Relaxed structures: Fm-3m RbCl(100) on P212121 Ag2GeO3(001)

3 cells of RbCl(100) on 2 of Ag2GeO3(001), with [011] along [100]; the film is strained by +0.4% and −0.3% in the plane and +0.3% along its normal. The learned potential PET-MAD placed the film on the substrate, for up to three pairs of terminations. DFT then relaxed up to 6 Å on each side of the interface, with the rest of the substrate held and the rest of the film rigid, and the same atoms of each slab alone.

The interface (40 Ag, 18 Cl, 20 Ge, 60 O and 18 Rb atoms), relaxed in r2SCAN+rVV10:
156
Lattice="4.6517 0 0 0 13.8612 0 0 0 57.6" pbc="T T F"
O 1.116 6.432 6.778
O 1.116 13.362 6.778
Ag 2.29 1.195 7.412
Ag 2.29 8.126 7.412
Ag 4.606 2.594 8.173
Ge 0.316 6.095 8.231
Ag 4.606 9.525 8.173
Ge 0.316 13.026 8.231
O 3.809 4.724 8.274
O 3.809 11.655 8.274
O 4.15 0.563 8.889
O 4.15 7.494 8.889
O 2.001 2.812 9.174
O 2.001 9.742 9.174
Ge 2.62 4.372 9.575
O 1.409 5.653 9.612
Ge 2.62 11.303 9.575
O 1.409 12.584 9.612
Ag 2.786 0.801 10.46
Ag 2.786 7.731 10.46
O 3.319 4.382 11.195
O 3.319 11.313 11.195
Ag 0.125 2.71 11.405
Ag 0.125 9.64 11.405
Ag 4.636 6.12 11.845
Ag 4.636 13.051 11.845
O 1.399 0.975 12.057
O 1.399 7.906 12.057
Ag 1.905 4.347 12.958
Ag 1.905 11.278 12.958
Ge 2.22 0.901 13.603
O 3.365 2.278 13.637
Ge 2.22 7.832 13.603
O 3.365 9.209 13.637
O 3.014 6.319 13.862
O 3.014 13.249 13.862
O 0.688 4.077 14.688
O 0.688 11.008 14.688
O 1.039 1.187 14.913
Ge 4.545 2.564 14.947
O 1.039 8.118 14.913
Ge 4.545 9.494 14.947
Ag 4.231 6.049 15.591
Ag 4.231 12.979 15.591
O 3.725 2.49 16.492
O 3.725 9.421 16.492
Ag 2.239 4.202 16.642
Ag 2.239 11.133 16.642
Ag 2.413 0.737 17.152
Ag 2.413 7.667 17.152
O 0.927 5.955 17.302
O 0.927 12.886 17.302
Ag 0.421 2.583 18.203
Ag 0.421 9.514 18.203
Ge 0.106 6.029 18.847
Ge 0.106 12.96 18.847
O 3.612 4.653 18.881
O 3.612 11.583 18.881
O 3.964 0.612 19.106
O 3.964 7.542 19.106
O 1.638 2.853 19.932
O 1.638 9.784 19.932
Ge 2.432 4.367 20.191
O 1.286 5.743 20.157
Ge 2.432 11.297 20.191
O 1.286 12.674 20.157
Ag 2.747 0.882 20.836
Ag 2.747 7.812 20.836
O 3.252 4.44 21.737
O 3.252 11.371 21.737
Ag 0.087 2.728 21.887
Ag 0.087 9.659 21.887
Ag 4.565 6.194 22.396
Ag 4.565 13.124 22.396
O 1.399 0.975 22.546
O 1.399 7.906 22.546
Ag 1.905 4.347 23.447
Ag 1.905 11.278 23.447
Ge 2.22 0.901 24.092
O 3.365 2.278 24.125
Ge 2.22 7.832 24.092
O 3.365 9.209 24.125
O 3.014 6.319 24.351
O 3.014 13.249 24.351
O 0.688 4.077 25.176
O 0.688 11.008 25.176
O 1.039 1.187 25.402
Ge 4.545 2.564 25.435
O 1.039 8.118 25.402
Ge 4.545 9.494 25.435
Ag 4.231 6.049 26.08
Ag 4.231 12.979 26.08
O 3.662 2.463 26.941
O 3.666 9.421 26.941
Ag 2.229 4.255 27.124
Ag 2.231 11.207 27.125
Ag 2.447 0.722 27.676
Ag 2.468 7.647 27.721
O 0.927 6.007 27.832
O 0.932 12.976 27.865
Ag 0.376 2.55 28.576
Ag 0.414 9.493 28.552
O 3.606 4.668 29.297
O 3.642 11.593 29.292
Ge 0.145 5.99 29.4
Ge 0.182 12.896 29.451
O 4.045 7.499 29.777
O 4.132 0.532 29.955
O 1.748 2.755 30.144
O 1.864 9.591 30.068
Ge 2.501 4.241 30.64
Ge 2.569 11.074 30.641
O 1.287 5.559 30.7
O 1.361 12.412 30.717
Ag 2.18 0.73 31.202
Ag 2.585 7.563 31.415
Ag 0.183 9.212 31.638
Ag 4.471 2.243 31.665
O 3.421 10.882 32.11
O 3.271 4.122 32.166
Cl 1.321 7.658 33.542
Cl 1.395 1.487 33.657
Rb 3.728 13.137 33.747
Rb 0.767 4.618 33.79
Rb 3.615 9.505 34.641
Cl 1.328 11.49 34.895
Cl 3.971 4.492 37.127
Rb 1.614 2.053 37.333
Rb 1.628 6.754 37.669
Cl 3.927 13.756 37.737
Cl 3.945 8.993 37.797
Rb 1.616 11.465 37.885
Cl 1.619 2.139 40.981
Rb 3.945 4.45 40.981
Cl 1.619 6.76 40.981
Rb 3.945 9.07 40.981
Cl 1.619 11.38 40.981
Rb 3.945 13.69 40.981
Rb 1.619 2.139 44.267
Cl 3.945 4.45 44.267
Rb 1.619 6.76 44.267
Cl 3.945 9.07 44.267
Rb 1.619 11.38 44.267
Cl 3.945 13.69 44.267
Cl 1.623 2.147 47.563
Rb 3.952 4.457 47.553
Cl 1.623 6.767 47.563
Rb 3.952 9.077 47.553
Cl 1.623 11.388 47.563
Rb 3.952 13.698 47.553
Rb 1.616 2.143 50.811
Cl 3.94 4.455 50.812
Rb 1.616 6.763 50.811
Cl 3.94 9.075 50.812
Rb 1.616 11.384 50.811
Cl 3.94 13.696 50.812

The strained slab of Fm-3m RbCl(100) alone (18 Cl and 18 Rb atoms), relaxed in r2SCAN+rVV10:
36
Lattice="4.6517 0 0 0 13.8612 0 0 0 30.24" pbc="T T F"
Cl 1.63 2.143 6.928
Rb 3.952 4.456 6.93
Cl 1.629 6.772 6.935
Rb 3.959 9.072 6.939
Cl 1.63 11.378 6.938
Rb 3.968 13.693 6.942
Rb 1.623 2.146 10.189
Cl 3.953 4.459 10.187
Rb 1.635 6.767 10.201
Cl 3.957 9.075 10.187
Rb 1.637 11.379 10.197
Cl 3.953 13.692 10.188
Cl 1.622 2.14 13.481
Rb 3.948 4.45 13.481
Cl 1.622 6.76 13.481
Rb 3.948 9.071 13.481
Cl 1.622 11.381 13.481
Rb 3.948 13.691 13.481
Rb 1.622 2.14 16.766
Cl 3.948 4.45 16.766
Rb 1.622 6.76 16.766
Cl 3.948 9.071 16.766
Rb 1.622 11.381 16.766
Cl 3.948 13.691 16.766
Cl 1.626 2.148 20.062
Rb 3.955 4.458 20.052
Cl 1.626 6.768 20.062
Rb 3.955 9.078 20.052
Cl 1.626 11.389 20.062
Rb 3.955 13.698 20.052
Rb 1.619 2.144 23.31
Cl 3.943 4.455 23.312
Rb 1.619 6.764 23.31
Cl 3.943 9.076 23.312
Rb 1.619 11.384 23.31
Cl 3.943 13.696 23.312
